Relaxed surfaces of NaTa3N5 (Cmcm)

Miller indices refer to the conventional cell with roughly a = 4.0 Å, b = 10.2 Å, c = 10.3 Å. A slab's termination, or an adsorbate's site, needn't be the most stable one. Unless it was free, the lattice is the bulk crystal's, which may come from another functional.

A (110) slab (30 N, 6 Na and 18 Ta atoms), relaxed in PBEsol:
54
Lattice="5.4476 0 0 0 10.2924 0 0 0 26.0591" pbc="T T F"
Na 0.188 2.573 7.218
N 1.929 0.825 8.123
N 1.929 4.321 8.123
N 2.772 7.719 8.484
Ta 2.784 2.573 8.707
Ta 3.321 5.754 8.859
Ta 3.321 9.685 8.859
N 4.414 1.265 8.983
N 4.414 3.881 8.983
N 5.235 6.381 9.435
N 5.235 9.057 9.435
Ta 0.61 0.544 9.734
Ta 0.61 4.602 9.734
Ta 1.226 7.719 9.933
N 1.766 2.573 10.32
N 2.403 5.846 10.519
N 2.403 9.592 10.519
Na 4.004 7.719 11.121
Na 4.02 2.573 11.239
N 0.259 0.793 11.793
N 0.259 4.353 11.793
N 0.977 7.719 12.045
Ta 1.296 2.573 12.338
Ta 1.876 5.685 12.488
Ta 1.876 9.754 12.488
N 2.781 1.243 12.912
N 2.781 3.903 12.912
N 3.678 6.39 13.147
N 3.678 9.049 13.147
Ta 4.583 0.539 13.571
Ta 4.583 4.608 13.571
Ta 5.164 7.719 13.721
N 0.035 2.573 14.014
N 0.752 5.939 14.266
N 0.752 9.499 14.266
Na 2.439 7.719 14.82
Na 2.455 2.573 14.938
N 4.057 0.7 15.54
N 4.057 4.446 15.54
N 4.693 7.719 15.739
Ta 5.233 2.573 16.126
Ta 0.402 5.69 16.325
Ta 0.402 9.748 16.325
N 1.225 1.235 16.624
N 1.225 3.911 16.624
N 2.046 6.411 17.076
N 2.046 9.028 17.076
Ta 3.138 0.607 17.2
Ta 3.138 4.539 17.2
Ta 3.675 7.719 17.352
N 3.687 2.573 17.575
N 4.531 5.971 17.936
N 4.531 9.468 17.936
Na 0.823 7.719 18.841

A (043) slab (60 N, 12 Na and 36 Ta atoms), relaxed in PBEsol:
108
Lattice="4.0137 0 0 2.0069 25.5845 0 0 0 26.2793" pbc="T T F"
Na 2.007 0.346 7.191
N 2.007 3.148 7.611
N 2.007 13.716 7.605
N 4.014 18.883 7.733
Na 4.014 8.054 7.799
Ta 4.014 3.364 7.89
Ta 4.014 14.037 8.025
N 4.014 22.691 7.957
N 2.007 25.092 8.004
N 4.014 5.368 8.059
N 2.007 9.644 8.064
N 4.014 11.845 8.118
Ta 2.007 11.571 8.218
N 4.014 15.965 8.35
Ta 2.007 23.156 8.397
Ta 4.014 20.606 8.463
Ta 2.007 5.289 8.639
N 2.007 21.003 8.847
Ta 4.014 17.67 9.223
N 2.007 7.216 9.508
Na 2.007 15.303 9.57
N 4.014 2.372 9.693
Ta 4.014 0.14 9.844
Ta 2.007 2.739 9.855
Ta 2.007 9.14 9.971
N 4.014 13.865 10.016
N 2.007 17.835 9.96
N 2.007 0.53 10.1
N 2.007 11.415 10.246
Ta 4.014 11.806 10.293
N 4.014 19.881 10.327
N 2.007 23.694 10.251
N 2.007 4.642 10.544
N 4.014 9.563 10.537
Na 4.014 22.389 10.719
Ta 2.007 19.923 10.773
Ta 2.007 6.428 11.359
N 4.014 16.703 11.535
Na 4.014 3.869 11.646
N 4.014 6.483 11.935
Ta 4.014 14.402 11.93
Ta 2.007 17.024 11.935
N 2.007 21.601 11.868
N 2.007 2.579 12.041
N 4.014 0.114 12.113
N 2.007 8.554 12.136
N 2.007 14.896 12.136
Ta 2.007 0.627 12.315
N 4.014 12.452 12.256
Ta 2.007 23.598 12.37
Ta 4.014 8.621 12.558
Na 2.007 11.047 12.578
N 2.007 19.028 12.558
N 4.014 23.881 12.708
N 2.007 5.453 13.571
N 4.014 10.306 13.721
Na 4.014 18.287 13.701
Ta 2.007 20.713 13.721
Ta 4.014 5.736 13.91
Ta 2.007 3.122 13.965
N 2.007 16.882 14.023
N 4.014 14.438 14.143
N 4.014 20.779 14.143
N 2.007 1.17 14.238
N 4.014 3.635 14.166
Ta 4.014 12.31 14.344
Ta 2.007 14.931 14.35
N 2.007 22.85 14.344
N 4.014 7.733 14.411
Na 2.007 25.465 14.633
N 2.007 12.63 14.744
Ta 4.014 22.906 14.92
Ta 4.014 9.411 15.507
Na 2.007 6.945 15.561
N 2.007 19.771 15.742
N 4.014 24.691 15.736
N 4.014 5.64 16.028
N 2.007 9.453 15.953
Ta 2.007 17.528 15.986
N 4.014 17.919 16.033
N 2.007 3.219 16.179
N 4.014 11.499 16.319
N 2.007 15.469 16.263
Ta 4.014 20.194 16.309
Ta 2.007 1.01 16.424
Ta 4.014 3.609 16.436
N 4.014 1.377 16.586
Na 4.014 14.031 16.71
N 4.014 22.117 16.772
Ta 2.007 11.664 17.056
N 4.014 8.33 17.432
Ta 4.014 24.044 17.641
Ta 2.007 8.728 17.817
Ta 4.014 6.177 17.882
N 2.007 13.368 17.93
Ta 4.014 17.763 18.062
N 2.007 17.488 18.162
N 4.014 19.69 18.216
N 2.007 23.966 18.221
N 4.014 4.241 18.275
N 2.007 6.642 18.322
Ta 2.007 15.296 18.255
Ta 4.014 0.385 18.389
N 2.007 10.451 18.547
Na 2.007 21.28 18.481
N 2.007 0.601 18.669
N 4.014 15.618 18.674
Na 2.007 3.403 19.088

A (023) slab (40 N, 8 Na and 24 Ta atoms), relaxed in PBEsol:
72
Lattice="4.0137 0 0 2.0069 18.3513 0 0 0 26.011" pbc="T T F"
N 4.014 1.56 7.516
Na 2.007 13.757 7.824
N 4.014 4.85 8.178
N 2.007 7.321 8.181
N 2.007 11.359 8.432
N 4.014 17.641 8.358
Ta 2.007 5.372 8.463
Ta 2.007 18.294 8.515
Ta 2.007 9.169 8.826
N 4.014 9.484 8.828
Ta 4.014 2.852 8.888
Ta 4.014 11.658 8.983
N 4.014 13.732 9.058
N 2.007 3.263 9.273
Ta 4.014 15.815 9.284
N 2.007 16.074 9.418
Na 4.014 6.935 9.579
N 4.014 1.027 10.087
N 2.007 5.779 10.367
N 2.007 9.003 10.876
N 4.014 11.489 10.941
Ta 4.014 9.481 11.018
Na 4.014 18.221 10.955
N 4.014 3.509 11.242
Ta 4.014 13.542 11.168
Ta 2.007 3.942 11.256
N 4.014 15.819 11.308
N 2.007 13.635 11.742
Ta 2.007 15.823 11.793
N 4.014 7.44 11.936
Ta 4.014 1.593 12.084
Ta 2.007 6.915 12.098
Na 2.007 11.198 12.254
N 2.007 17.882 12.262
N 2.007 1.987 12.363
N 2.007 5.153 12.92
N 4.014 10.039 13.091
N 4.014 13.206 13.648
N 2.007 15.661 13.749
Na 4.014 3.994 13.757
Ta 4.014 8.277 13.913
Ta 2.007 13.599 13.927
N 2.007 7.752 14.075
Ta 2.007 17.721 14.218
N 4.014 1.557 14.269
N 4.014 17.724 14.703
Ta 2.007 1.651 14.843
Ta 4.014 11.25 14.755
N 2.007 11.683 14.769
Ta 2.007 5.711 14.994
N 2.007 3.703 15.07
N 4.014 6.189 15.135
Na 4.014 15.322 15.056
N 4.014 9.413 15.644
N 2.007 14.165 15.924
Na 2.007 8.257 16.432
N 2.007 17.47 16.593
N 4.014 11.93 16.738
Ta 4.014 17.729 16.727
N 2.007 1.46 16.953
Ta 2.007 3.534 17.028
Ta 2.007 12.34 17.123
N 2.007 5.708 17.183
Ta 4.014 6.023 17.185
Ta 4.014 9.821 17.548
Ta 2.007 15.25 17.496
N 4.014 3.833 17.579
N 4.014 15.902 17.653
N 4.014 7.871 17.83
N 2.007 10.342 17.833
Na 4.014 1.436 18.187
N 2.007 13.632 18.495

A (010) slab (30 N, 6 Na and 18 Ta atoms), relaxed in PBEsol:
54
Lattice="4.0137 0 0 0 10.2924 0 0 0 30.189" pbc="T T F"
Na 0 2.573 7.133
N 2.007 1.105 8.03
N 2.007 4.041 8.03
Ta 2.007 5.522 9.225
Ta 2.007 9.917 9.225
N 0 5.933 9.307
N 0 9.505 9.307
Ta 2.007 2.573 9.358
N 0 2.573 9.995
N 2.007 7.719 9.95
Ta 0 7.719 10.384
N 2.007 0.877 10.842
N 2.007 4.269 10.842
Ta 0 0.546 11.114
Ta 0 4.6 11.114
N 0 6.401 12.077
N 0 9.038 12.077
Na 2.007 2.573 12.504
Na 2.007 7.719 12.546
N 0 1.26 13.051
N 0 3.886 13.051
Ta 0 5.67 13.928
Ta 0 9.769 13.928
N 2.007 5.9 14.413
N 2.007 9.538 14.413
Ta 0 2.573 14.644
N 0 7.719 15.006
N 2.007 2.573 15.183
Ta 2.007 7.719 15.545
N 0 0.754 15.776
N 0 4.392 15.776
Ta 2.007 0.524 16.261
Ta 2.007 4.623 16.261
N 2.007 6.407 17.138
N 2.007 9.032 17.138
Na 0 2.573 17.643
Na 0 7.719 17.685
N 2.007 1.255 18.112
N 2.007 3.892 18.112
Ta 2.007 5.692 19.075
Ta 2.007 9.746 19.075
N 0 6.023 19.347
N 0 9.416 19.347
Ta 2.007 2.573 19.805
N 0 2.573 20.239
N 2.007 7.719 20.194
Ta 0 7.719 20.831
N 2.007 0.787 20.882
N 2.007 4.359 20.882
Ta 0 0.375 20.964
Ta 0 4.771 20.964
N 0 6.251 22.159
N 0 9.187 22.159
Na 2.007 7.719 23.056

A (001) slab (20 N, 4 Na and 12 Ta atoms), relaxed in PBEsol:
36
Lattice="4.0137 0 0 0 10.1289 0 0 0 25.1924" pbc="T T F"
N 2.007 7.414 7.398
Na 0 0.514 7.668
Ta 0 7.033 7.73
N 2.007 0.413 8.709
N 0 5.385 8.669
N 0 8.352 9.167
N 2.007 3.248 9.398
Ta 2.007 8.727 9.446
Ta 0 3.702 9.697
Ta 2.007 1.438 10.35
Ta 0 6.44 10.528
N 0 1.787 10.806
N 2.007 6.871 10.762
N 2.007 9.614 11.188
N 0 4.618 11.417
Na 0 0.011 12.485
N 0 7.57 12.542
Ta 2.007 8.018 12.535
N 2.007 2.506 12.651
Ta 0 2.953 12.658
Na 2.007 5.076 12.707
N 2.007 9.682 13.776
N 0 4.55 14.005
N 0 1.806 14.43
N 2.007 6.852 14.387
Ta 2.007 1.375 14.664
Ta 0 6.502 14.842
Ta 2.007 8.766 15.495
Ta 0 3.663 15.746
N 0 8.312 15.794
N 2.007 3.288 16.026
N 2.007 0.32 16.523
N 0 5.477 16.483
Ta 2.007 1.969 17.462
Na 2.007 5.579 17.525
N 0 2.349 17.794

A (100) slab (60 N, 12 Na and 36 Ta atoms), relaxed in PBEsol:
108
Lattice="10.1289 0 0 0 10.2924 0 0 0 24.9343" pbc="T T F"
Na 10.008 2.573 7.021
Na 0.121 7.719 7.021
N 1.975 0.835 7.409
N 4.633 1.233 7.387
N 4.633 3.914 7.387
N 1.975 4.311 7.409
N 8.154 5.981 7.409
N 5.496 6.379 7.387
N 5.496 9.06 7.387
N 8.154 9.457 7.409
N 7.364 2.573 7.453
N 2.765 7.719 7.453
Ta 6.496 0.574 7.588
Ta 3.035 2.573 7.618
Ta 6.496 4.572 7.588
Ta 3.633 5.72 7.588
Ta 7.094 7.719 7.618
Ta 3.633 9.718 7.588
N 9.662 1.273 9.331
N 9.662 3.874 9.331
N 0.467 6.419 9.331
N 0.467 9.02 9.331
Ta 1.402 0.522 9.37
Ta 8.08 2.573 9.364
Ta 1.402 4.624 9.37
Ta 8.727 5.668 9.37
Ta 2.049 7.719 9.364
Ta 8.727 9.77 9.37
N 6.802 0.724 9.47
N 2.703 2.573 9.491
Na 5.139 2.573 9.546
N 6.802 4.422 9.47
N 3.327 5.871 9.47
Na 4.99 7.719 9.546
N 7.426 7.719 9.491
N 3.327 9.568 9.47
N 1.814 0.811 11.41
Na 0.023 2.573 11.397
N 7.561 2.573 11.402
N 1.814 4.335 11.41
N 8.315 5.958 11.41
N 2.568 7.719 11.402
Na 10.106 7.719 11.397
N 8.315 9.481 11.41
Ta 6.505 0.484 11.515
N 4.606 1.252 11.54
Ta 3.002 2.573 11.528
N 4.606 3.895 11.54
Ta 6.505 4.662 11.515
Ta 3.624 5.63 11.515
N 5.523 6.398 11.54
Ta 7.127 7.719 11.528
N 5.523 9.041 11.54
Ta 3.624 9.808 11.515
Ta 1.441 0.484 13.419
N 9.67 1.252 13.394
Ta 8.066 2.573 13.406
N 9.67 3.895 13.394
Ta 1.441 4.662 13.419
Ta 8.688 5.63 13.419
N 0.459 6.398 13.394
Ta 2.063 7.719 13.406
N 0.459 9.041 13.394
Ta 8.688 9.808 13.419
N 6.878 0.811 13.524
N 2.496 2.573 13.533
Na 5.088 2.573 13.537
N 6.878 4.335 13.524
N 3.251 5.958 13.524
Na 5.041 7.719 13.537
N 7.633 7.719 13.533
N 3.251 9.481 13.524
Na 0.074 2.573 15.389
N 7.767 2.573 15.444
N 2.362 7.719 15.444
Na 10.055 7.719 15.389
N 1.737 0.724 15.464
N 1.737 4.422 15.464
N 8.392 5.871 15.464
N 8.392 9.568 15.464
Ta 6.466 0.522 15.565
N 4.598 1.273 15.604
Ta 3.015 2.573 15.57
N 4.598 3.874 15.604
Ta 6.466 4.624 15.565
Ta 3.663 5.668 15.565
N 5.531 6.419 15.604
Ta 7.113 7.719 15.57
N 5.531 9.02 15.604
Ta 3.663 9.77 15.565
Ta 1.431 0.574 17.346
Ta 8.1 2.573 17.317
Ta 1.431 4.572 17.346
Ta 8.698 5.72 17.346
Ta 2.029 7.719 17.317
Ta 8.698 9.718 17.346
N 7.039 0.835 17.526
N 9.697 1.233 17.547
N 2.299 2.573 17.482
N 9.697 3.914 17.547
N 7.039 4.311 17.526
N 3.089 5.981 17.526
N 0.432 6.379 17.547
N 7.83 7.719 17.482
N 0.432 9.06 17.547
N 3.089 9.457 17.526
Na 4.943 2.573 17.913
Na 5.186 7.719 17.913

A (110) slab (30 N, 6 Na and 18 Ta atoms), relaxed in PBEsol with the first 18 atoms held:
54
Lattice="5.4476 0 0 0 10.2924 0 0 0 25.4441" pbc="T T F"
Na 2.535 2.573 11.217
Na 2.446 7.719 11.181
N 4.176 0.806 11.867
N 4.176 4.34 11.867
N 4.832 7.719 12.127
Ta 5.288 2.573 12.308
Ta 0.42 5.633 12.537
Ta 0.42 9.805 12.537
N 1.327 1.255 12.897
N 1.327 3.891 12.897
N 2.175 6.401 13.233
N 2.175 9.037 13.233
Ta 3.082 0.487 13.592
Ta 3.082 4.659 13.592
Ta 3.662 7.719 13.822
N 4.117 2.573 14.002
N 4.774 5.953 14.263
N 4.774 9.486 14.263
Na 4.107 2.573 7.252
Na 4.113 7.719 7.357
N 0.397 0.807 8.15
N 0.397 4.34 8.15
N 1.208 7.719 8.445
Ta 1.276 2.573 8.69
Ta 1.794 5.725 8.885
Ta 1.794 9.714 8.885
N 2.883 1.254 9.034
N 2.883 3.893 9.034
N 3.733 6.393 9.411
N 3.733 9.045 9.411
Ta 4.554 0.532 9.796
Ta 4.554 4.615 9.796
Ta 5.185 7.719 10.056
N 0.231 2.573 10.309
N 0.881 5.888 10.565
N 0.881 9.551 10.565
Na 1.048 2.573 14.93
Na 0.973 7.719 14.891
N 2.674 0.728 15.565
N 2.674 4.419 15.565
N 3.299 7.719 15.836
Ta 3.86 2.573 16.11
Ta 4.472 5.727 16.369
Ta 4.472 9.711 16.369
N 5.253 1.227 16.641
N 5.253 3.919 16.641
N 0.696 6.414 16.996
N 0.696 9.024 16.996
Ta 1.734 0.597 17.196
Ta 1.734 4.549 17.196
N 2.33 2.573 17.536
Ta 2.297 7.719 17.457
N 3.105 5.914 17.926
N 3.105 9.525 17.926

A (011) slab (30 N, 6 Na and 18 Ta atoms), relaxed in PBEsol with the first 20 atoms held:
54
Lattice="4.0137 0 0 0 14.4405 0 0 0 25.5723" pbc="T T F"
N 0 13.75 10.903
Ta 2.007 7.761 11.06
N 2.007 9.96 11.449
Na 0 5.304 11.536
Na 2.007 12.457 11.468
N 0 7.802 11.555
Ta 0 10 11.945
N 2.007 4.011 12.102
N 0 1.59 12.581
Ta 2.007 2.085 12.629
N 0 11.871 12.752
Ta 0 13.932 12.967
N 2.007 7.056 13.317
N 2.007 14.258 13.298
Ta 0 7.382 13.647
N 0 9.443 13.863
Ta 2.007 4.788 13.986
N 0 5.283 14.034
N 2.007 2.862 14.513
Ta 0 11.314 14.669
Na 2.007 1.267 7.682
N 2.007 4.083 7.702
Na 0 8.634 7.807
Ta 0 4.311 7.943
N 0 6.318 7.88
Ta 2.007 6.309 8.445
N 0 0.375 8.519
N 2.007 12.376 8.842
N 2.007 8.4 9.014
Ta 0 12.985 9.145
Ta 2.007 10.361 9.495
N 0 10.686 9.677
N 0 3.495 9.832
Ta 2.007 3.892 9.97
Ta 0 1.286 10.296
N 2.007 1.722 10.418
N 2.007 5.879 10.395
Na 0 1.547 15.122
Na 2.007 8.798 15.117
N 2.007 11.385 15.069
N 0 13.473 15.106
N 0 7.542 15.693
Ta 2.007 13.698 15.851
N 2.007 5.187 16.049
N 2.007 1.082 16.473
Ta 2.007 3.016 16.507
Ta 0 5.55 16.499
N 0 10.507 16.683
N 0 3.437 16.845
Ta 2.007 10.907 17.025
Ta 0 8.324 17.473
N 2.007 12.742 17.486
N 2.007 8.931 17.761
N 0 6.522 18.1

A (012) slab (50 N, 10 Na and 30 Ta atoms), relaxed in PBEsol with the first 34 atoms held:
90
Lattice="4.0137 0 0 0 22.7225 0 0 0 26.9416" pbc="T T F"
Ta 2.007 8.196 11.284
N 2.007 21.325 11.823
Ta 0 2.851 12
N 0 11.376 12.038
N 2.007 17.085 11.982
N 2.007 3.265 12.211
N 0 14.649 12.222
Ta 2.007 19.116 12.152
Ta 0 21.52 12.281
N 2.007 6.537 12.395
Ta 2.007 15.063 12.433
N 0 0.828 12.451
N 0 19.311 12.61
Ta 0 9.717 13.149
Na 0 5.491 13.342
N 2.007 9.233 13.261
Na 0 16.938 13.385
N 2.007 13.196 13.466
Ta 0 12.711 13.578
N 0 3.117 14.117
Ta 2.007 7.366 14.294
N 2.007 15.891 14.332
N 0 21.601 14.276
Ta 0 0.909 14.446
N 0 7.78 14.505
N 2.007 19.164 14.516
Ta 2.007 3.313 14.575
N 2.007 5.343 14.745
N 0 11.052 14.689
Ta 0 19.578 14.727
N 2.007 1.104 14.904
Ta 2.007 14.233 15.443
Na 2.007 10.006 15.636
N 0 13.748 15.555
N 0 2.13 7.499
N 0 5.541 7.654
Ta 2.007 5.621 8.093
N 2.007 0.006 8.635
Ta 0 0.659 8.712
Ta 0 3.562 8.716
Na 0 18.912 8.658
Na 0 7.869 8.816
N 2.007 3.949 9.139
N 0 16.605 9.51
N 2.007 6.805 9.636
N 0 12.639 9.675
Ta 2.007 21.077 9.84
N 2.007 10.149 9.931
N 2.007 19.012 9.933
N 0 21.342 9.929
N 0 1.962 10.117
Ta 2.007 16.988 10.053
Ta 0 10.729 10.193
Ta 0 14.531 10.174
N 2.007 14.826 10.26
N 0 4.673 10.97
Ta 2.007 5.154 10.987
Na 2.007 0.993 11.106
Na 2.007 12.419 11.105
N 0 8.654 11.182
Na 2.007 21.419 15.632
N 0 17.754 15.783
Ta 2.007 17.299 15.852
N 2.007 7.602 16.517
Ta 0 11.899 16.533
N 0 20.392 16.624
Ta 2.007 5.431 16.656
N 0 1.035 16.797
N 2.007 3.37 16.757
N 2.007 12.37 16.828
Ta 2.007 1.317 16.884
N 2.007 15.608 16.971
N 0 9.922 17.1
N 0 5.674 17.185
Ta 0 7.767 17.172
N 2.007 18.272 17.708
Na 0 14.612 17.863
Ta 0 18.734 18.04
Ta 0 21.676 18.039
Na 0 3.469 18.061
N 2.007 22.358 18.079
N 0 12.293 18.629
Ta 2.007 16.284 18.824
Ta 2.007 12.529 18.87
N 0 8.152 19.015
Ta 0 10.052 19.049
N 0 16.851 19.015
N 0 20.198 19.231
N 2.007 14.427 19.414
N 2.007 10.591 19.529

A (201) slab (60 N, 12 Na and 36 Ta atoms), relaxed in PBEsol with the first 39 atoms held:
108
Lattice="10.1289 0 0 -5.0645 10.4862 0 0 0 26.6327" pbc="T T F"
N 0.456 7.435 11.304
N 3.252 6.995 11.39
Ta -1.432 6.682 11.451
Ta 1.432 5.725 11.637
N 6.877 5.412 11.698
N -0.456 4.971 11.784
N 2.545 3.678 12.036
Na 5.112 3.678 12.036
Ta 8.074 3.678 12.036
N -0.456 2.384 12.289
Ta 1.432 1.63 12.436
N 6.877 1.944 12.374
Ta 8.697 0.674 12.622
N 3.252 0.361 12.683
N -4.608 10.407 12.769
Ta -3.009 9.113 13.021
Na -0.048 9.113 13.021
N 2.519 9.113 13.021
N 5.52 7.819 13.273
Ta 3.633 7.066 13.42
N -1.813 7.379 13.359
Ta 6.496 6.109 13.607
N 1.813 5.796 13.668
N 4.608 5.355 13.754
Na 0.048 4.062 14.006
Ta 3.009 4.062 14.006
N 7.61 4.062 14.006
N 1.813 2.328 14.344
N 4.608 2.768 14.258
Ta 6.496 2.015 14.405
Ta 3.633 1.058 14.592
N 5.52 0.304 14.739
N 8.316 0.745 14.653
N -2.545 9.497 14.991
Ta 2.055 9.497 14.991
Na 5.017 9.497 14.991
N 0.456 8.203 15.243
N 3.252 7.763 15.329
Ta -1.432 7.45 15.39
N 0.008 5.287 7.095
Na 4.747 4.081 7.174
N 3.185 5.887 7.487
N 7.06 4.482 7.717
Ta -1.683 5.886 7.655
Ta 1.716 4.752 7.837
N 2.363 2.863 8.053
Na 0.349 9.37 8.139
N -0.502 1.731 8.268
Ta 7.894 2.664 8.283
N 6.946 0.988 8.419
Ta 1.481 1.05 8.588
N -4.591 9.697 8.666
N -1.961 10.183 8.676
Ta 3.639 10.28 8.863
N 2.787 8.449 9.089
Ta -2.981 8.527 9.081
N 5.571 7.018 9.238
Ta 3.65 6.505 9.288
N -1.794 6.573 9.412
N 1.803 5.094 9.732
Ta 6.403 5.269 9.691
N 4.585 4.604 9.78
Ta 3.077 3.213 10.082
N 7.698 3.209 10.097
Na 0.034 3.324 10.083
N 4.645 2.053 10.314
N 1.655 1.5 10.412
Ta 6.43 1.204 10.494
Ta 3.645 0.305 10.629
N 8.434 0.027 10.723
N 0.414 9.925 10.692
N -2.631 8.7 11.005
Ta 2.023 8.729 11.008
Na 5.03 8.664 11.068
N 6.778 6.215 15.622
Ta 1.451 6.518 15.652
N -0.446 5.742 15.764
Na 5.13 4.435 15.923
N 2.704 4.412 15.984
Ta -2.027 4.49 15.976
N 6.877 2.682 16.301
N -0.415 3.226 16.28
Ta 1.433 2.49 16.398
Ta 8.794 1.442 16.527
N 3.276 1.158 16.553
N 0.499 0.753 16.716
N 2.656 9.972 16.877
Ta -2.98 9.753 17.108
N -1.972 8.006 17.338
N 5.514 8.567 17.336
Ta 6.499 6.734 17.45
N 1.932 6.444 17.622
Ta 3.589 7.92 17.619
Ta 3.054 4.769 17.827
N 4.613 6.156 17.886
N 7.4 4.834 17.977
Ta 6.605 2.991 18.174
N 2.025 3.071 18.32
N 4.718 3.454 18.293
Na -0.114 4.962 18.26
Ta 3.667 1.602 18.351
N 8.289 1.691 18.596
Ta 7.308 0.003 18.665
N 5.527 0.821 18.764
N 2.569 0.053 18.87
Na -0.639 9.017 19.033
N 3.013 8.793 19.247
Na 0.484 1.127 19.273

A (011) slab (30 N, 6 Na and 18 Ta atoms), relaxed in PBEsol:
54
Lattice="4.0137 0 0 0 14.4405 0 0 0 25.7104" pbc="T T F"
N 0 3.571 7.532
Ta 2.007 4.002 7.917
N 2.007 5.99 7.997
N 2.007 1.767 8.204
Ta 0 1.53 8.362
Na 2.007 12.534 8.471
N 0 14.016 8.573
Ta 2.007 7.615 9.051
N 2.007 9.774 9.12
Na 0 5.317 9.319
N 0 7.838 9.321
Ta 0 9.96 9.792
N 2.007 4.018 9.867
N 0 1.663 10.403
Ta 2.007 2.067 10.351
N 0 11.84 10.434
Ta 0 13.837 10.511
N 2.007 7.057 10.988
N 2.007 14.238 11.043
Ta 0 7.336 11.472
N 0 9.467 11.63
N 0 5.264 11.686
Ta 2.007 4.766 11.827
N 2.007 2.831 12.283
Ta 0 11.37 12.533
Na 0 1.476 12.791
N 0 13.514 12.759
Na 2.007 8.95 12.919
N 2.007 11.352 12.951
Ta 2.007 13.497 13.177
N 0 7.595 13.427
Ta 0 5.66 13.884
N 2.007 5.162 14.024
N 2.007 0.959 14.08
Ta 2.007 3.09 14.238
N 0 3.369 14.722
N 0 10.629 14.667
Ta 2.007 11.029 15.2
N 2.007 8.763 15.307
N 2.007 13.026 15.276
Ta 0 8.359 15.359
N 0 6.408 15.843
Ta 2.007 0.466 15.918
N 2.007 2.588 16.39
Na 2.007 5.109 16.391
N 0 0.651 16.591
Ta 0 2.81 16.659
N 2.007 10.85 17.137
Na 0 12.332 17.239
Ta 2.007 8.896 17.348
N 0 8.659 17.507
N 0 4.436 17.713
Ta 0 6.424 17.793
N 2.007 6.855 18.178

A (134) slab (60 N, 12 Na and 36 Ta atoms), relaxed in PBEsol:
108
Lattice="7.8674 0 0 -3.4487 14.5857 0 0 0 26.7367" pbc="T T F"
Na 3.307 11.05 7.607
N 1.216 12.303 7.564
Na 4.025 3.645 8.239
N 0.07 1.623 8.264
N 4.279 8.476 8.502
N 1.279 9.271 8.463
Ta 0.771 13.982 8.518
N 4.371 12.985 8.555
Ta 0.381 10.983 8.732
N 3.878 1.351 8.76
N 6.302 4.985 8.83
Ta 5.087 6.65 8.817
N 3.337 5.914 9.131
Ta -0.625 3.173 9.176
Ta 7.248 0.089 9.305
Ta 2.422 7.964 9.299
N -1.545 10.487 9.333
N -0.574 13.079 9.441
Na 1.773 1.704 10.012
Ta -2.399 12.376 9.98
N 1.935 14.097 10.098
Ta 5.032 9.319 10.252
N 6.398 2.031 10.422
N 1.012 6.823 10.35
N 5.897 7.392 10.383
N 1.224 11.179 10.484
Ta 4.457 1.608 10.64
N 0.576 3.851 10.61
Ta 2.222 5.019 10.578
Ta -0.733 5.696 10.657
Na -0.051 8.974 10.699
N 3.515 3.361 10.792
N -2.94 14.252 10.802
N 3.023 8.696 10.996
N 4.256 11.101 11.054
Ta 0.584 12.931 11.282
N 3.352 0.391 11.862
Ta 2.477 10.67 11.991
N -1.208 12.445 12.036
N 5.933 5.04 12.185
N -1.834 9.331 12.218
Na 6.47 0.067 12.331
Ta 7.084 3.129 12.254
N 2.894 5.625 12.288
Ta 1.782 7.364 12.315
Na 4.794 7.219 12.402
Ta 4.161 3.998 12.61
Ta -1.907 14.422 12.603
N 0.516 1.571 12.707
N 1.822 12.428 12.729
N 5.353 2.189 12.768
N 1.166 9.334 12.879
Ta -2.431 11.094 12.966
N 0.1 6.773 13.056
N 4.696 13.184 13.681
Ta -0.641 8.864 13.771
N 3.63 10.623 13.858
N 2.892 3.182 13.968
N -0.139 3.801 14.03
N 2.974 7.529 14.008
Ta 4.084 1.374 14.127
Ta -1.164 5.535 14.134
Na 0.002 12.739 14.334
Na 1.775 5.305 14.406
Ta 3.014 12.593 14.422
N 1.901 14.332 14.448
Ta 1.16 2.243 14.483
N -1.237 10.626 14.518
N 2.312 0.332 14.552
N 6.004 7.513 14.701
Ta 2.319 9.288 14.746
N 4.893 4.981 14.875
Ta 4.212 7.027 15.454
N 0.54 8.856 15.682
N 1.773 11.261 15.741
N 4.729 2.011 15.945
N -0.131 5.705 15.935
Na 4.847 10.983 16.038
N -0.199 1.52 16.127
Ta 3.788 3.764 16.097
Ta -2.338 14.261 16.08
Ta 6.022 0.352 16.159
N 1.846 3.341 16.315
N 3.571 8.779 16.252
N -1.101 12.566 16.354
N 3.784 13.134 16.387
Ta -0.236 10.639 16.485
N 2.861 5.86 16.639
Na 6.471 3.668 16.725
Ta -0.673 7.581 16.756
N 5.37 6.879 17.296
Ta 0.997 5.283 17.432
N -1.527 9.47 17.404
Ta 2.374 11.993 17.437
Ta 1.002 2.198 17.561
N 1.459 14.043 17.606
N 1.943 0.387 17.906
Ta -0.291 13.308 17.92
N 4.367 4.021 17.977
Ta 4.415 8.974 18.005
Ta 4.025 5.975 18.218
N 0.425 6.972 18.182
N 0.517 11.481 18.235
N 3.517 10.686 18.274
Na 4.219 1.727 18.498
N 0.307 3.749 18.473
Na 1.489 8.908 19.129
N 3.58 7.654 19.173
